Relaxed structures from a DFT study of OH adsorbed on θ-TaN(0001), with a full layer of NH in the places of the next N

They can include metastable forms and reference structures, such as a clean host or a free molecule. Learned potentials proposed many of the starting structures, and made any amorphous part.

A slab (H13N48OTa48), relaxed in RPBE with the first 36 atoms held:
110
Lattice="10.2676 0 0 -5.1338 8.892 0 0 0 28.3248" pbc="T T F"
Ta 0 0 5.058
Ta 5.134 0 5.058
Ta 2.566 1.482 5.058
Ta 7.7 1.482 5.058
Ta 0 2.964 5.058
Ta 5.134 2.964 5.058
Ta -2.566 4.446 5.058
Ta 2.566 4.446 5.058
Ta 0 5.928 5.058
Ta 5.134 5.928 5.058
Ta -2.566 7.41 5.058
Ta 2.566 7.41 5.058
N 3.422 0 6.515
N 8.556 0 6.515
N 0.856 1.482 6.515
N 5.99 1.482 6.515
N -1.712 2.964 6.515
N 3.422 2.964 6.515
N 0.856 4.446 6.515
N 5.99 4.446 6.515
N -1.712 5.928 6.515
N 3.422 5.928 6.515
N -4.278 7.41 6.515
N 0.856 7.41 6.515
Ta 0 0 7.971
Ta 5.134 0 7.971
Ta 2.566 1.482 7.971
Ta 7.7 1.482 7.971
Ta 0 2.964 7.971
Ta 5.134 2.964 7.971
Ta -2.566 4.446 7.971
Ta 2.566 4.446 7.971
Ta 0 5.928 7.971
Ta 5.134 5.928 7.971
Ta -2.566 7.41 7.971
Ta 2.566 7.41 7.971
N 3.422 -0.001 9.421
N 0.856 1.48 9.421
N 5.988 1.482 9.421
N -1.712 2.964 9.418
N 3.422 2.963 9.421
N 0.856 4.447 9.421
N 5.988 4.446 9.421
N -1.711 5.929 9.421
N 3.422 5.927 9.42
N -4.279 7.409 9.421
N 0.856 7.41 9.421
N 3.423 8.891 9.421
Ta -0.001 0.001 10.896
Ta 5.133 0 10.895
Ta 2.567 1.482 10.895
Ta 7.7 1.481 10.891
Ta 0 2.963 10.89
Ta 5.135 2.963 10.896
Ta 2.566 4.445 10.895
Ta 7.7 4.446 10.89
Ta -0.001 5.927 10.895
Ta 5.134 5.928 10.895
Ta -2.568 7.409 10.895
Ta 2.567 7.41 10.895
N 8.556 0.004 12.316
N 0.852 1.484 12.314
N 5.994 1.484 12.316
N 3.426 2.964 12.319
N 8.555 2.962 12.275
N 0.851 4.443 12.314
N 5.993 4.443 12.314
N -1.711 5.922 12.314
N 3.421 5.927 12.316
N -4.28 7.413 12.319
N 0.854 7.407 12.319
N -1.711 8.89 12.316
Ta 10.262 0.006 13.795
Ta 2.576 1.479 13.794
Ta 7.713 1.504 13.82
Ta -0.022 2.961 13.818
Ta 5.142 2.962 13.795
Ta 2.572 4.445 13.795
Ta 7.709 4.426 13.818
Ta -0.003 5.922 13.791
Ta 5.127 5.934 13.794
Ta -2.57 7.413 13.795
Ta 2.565 7.402 13.793
Ta -0.006 8.886 13.793
N 0.879 1.466 15.034
N 5.968 1.472 15.036
N -1.707 2.97 14.958
N 3.423 2.964 15.039
N 0.875 4.462 15.033
N 5.964 4.458 15.034
N 3.422 5.928 15.036
N -1.707 5.952 15.033
N -4.279 7.41 15.039
N 0.855 7.409 15.037
N -1.711 8.891 15.036
N 3.424 8.868 15.036
H 0.87 1.511 16.052
H 5.985 1.464 16.054
H 3.425 2.972 16.058
H 0.845 4.439 16.051
H 6.006 4.472 16.052
H -1.711 5.915 16.051
H 3.417 5.926 16.054
H -4.273 7.416 16.058
H 0.848 7.396 16.055
H -1.71 8.887 16.054
H 3.409 8.88 16.054
H -1.421 3.436 16.817
O -1.226 3.756 17.732
H -1.612 3.081 18.309

A slab (H12N48Ta48), relaxed in vdW-DF2 with the first 36 atoms held:
108
Lattice="10.427 0 0 -5.2135 9.03 0 0 0 28.7644" pbc="T T F"
Ta 0 0 5.137
Ta 5.214 0 5.137
Ta 2.606 1.505 5.137
Ta 7.82 1.505 5.137
Ta 0 3.01 5.137
Ta 5.214 3.01 5.137
Ta -2.606 4.515 5.137
Ta 2.606 4.515 5.137
Ta 0 6.02 5.137
Ta 5.213 6.02 5.137
Ta -2.606 7.525 5.137
Ta 2.606 7.525 5.137
N 3.475 0 6.616
N 8.689 0 6.616
N 0.869 1.505 6.616
N 6.083 1.505 6.616
N -1.738 3.01 6.616
N 3.475 3.01 6.616
N 0.869 4.515 6.616
N 6.083 4.515 6.616
N -1.738 6.02 6.616
N 3.475 6.02 6.616
N -4.345 7.525 6.616
N 0.869 7.525 6.616
Ta 0 0 8.095
Ta 5.214 0 8.095
Ta 2.606 1.505 8.095
Ta 7.82 1.505 8.095
Ta 0 3.01 8.095
Ta 5.214 3.01 8.095
Ta -2.606 4.515 8.095
Ta 2.606 4.515 8.095
Ta 0 6.02 8.095
Ta 5.213 6.02 8.095
Ta -2.606 7.525 8.095
Ta 2.606 7.525 8.095
N 3.478 0 9.559
N 0.867 1.501 9.559
N 6.084 1.508 9.557
N -1.742 3.015 9.575
N 3.473 3.012 9.559
N 0.864 4.514 9.557
N 6.089 4.514 9.575
N -1.742 6.013 9.575
N 3.473 6.017 9.559
N 0.867 7.527 9.559
N 6.084 7.521 9.557
N 3.478 9.029 9.559
Ta 5.22 0.011 11.056
Ta 2.606 1.505 11.055
Ta 7.832 1.504 11.059
Ta -0.005 2.999 11.059
Ta 5.207 3.019 11.059
Ta 2.593 4.514 11.056
Ta -0.005 6.029 11.059
Ta 5.206 6.01 11.059
Ta -2.596 7.525 11.059
Ta 2.607 7.524 11.055
Ta 5.219 9.018 11.056
Ta -2.607 4.515 11.168
N 8.737 2.924 12.428
N 5.984 4.514 12.428
N -1.69 6.104 12.429
N 8.69 0.002 12.505
N 0.866 1.505 12.505
N 6.095 1.528 12.51
N 3.477 3.012 12.505
N 0.842 4.515 12.511
N 3.477 6.017 12.505
N -4.331 7.501 12.511
N 0.865 7.525 12.505
N -1.736 9.027 12.505
Ta 5.225 0.02 13.987
Ta 2.606 1.504 13.973
Ta 7.855 1.545 14.012
Ta -0.053 2.999 14.013
Ta 5.231 3.06 14.012
Ta 2.583 4.514 13.988
Ta -0.053 6.031 14.012
Ta 5.231 5.968 14.013
Ta -2.571 7.484 14.012
Ta 2.606 7.524 13.973
Ta 5.224 9.009 13.988
N 3.472 0.019 15.219
N 0.887 1.498 15.219
N 6.089 1.517 15.244
N 3.46 2.997 15.219
N 0.855 4.515 15.244
N 3.461 6.033 15.219
N -4.338 7.513 15.244
N 0.887 7.531 15.219
N 3.472 9.01 15.219
Ta 7.819 4.515 15.507
N -1.61 2.788 15.562
N 5.824 4.515 15.564
N -1.61 6.242 15.562
H 3.433 0.022 16.235
H 0.911 1.536 16.235
H 3.48 2.961 16.235
H 3.481 6.073 16.235
H 0.909 7.499 16.235
H 3.432 9.009 16.235
H 6.094 1.526 16.262
H 0.842 4.517 16.262
H -4.33 7.504 16.262
H -1.319 2.285 16.403
H 5.243 4.515 16.404
H -1.32 6.744 16.403
